Relaxed crystal structures

CaMgSiO4 (Pnma), relaxed in r2SCAN0:
{"group": "Pnma", "cell": {"a": 11.054, "b": 6.334, "c": 4.788}, "sites": [["Ca", "4c", 0.2238, 0.25, 0.4775], ["Mg", "4a", 0, 0, 0], ["Si", "4c", 0.4197, 0.25, 0.9106], ["O", "4c", 0.0517, 0.25, 0.7477], ["O", "4c", 0.4234, 0.25, 0.2464], ["O", "8d", 0.1463, 0.5451, 0.2723]]}
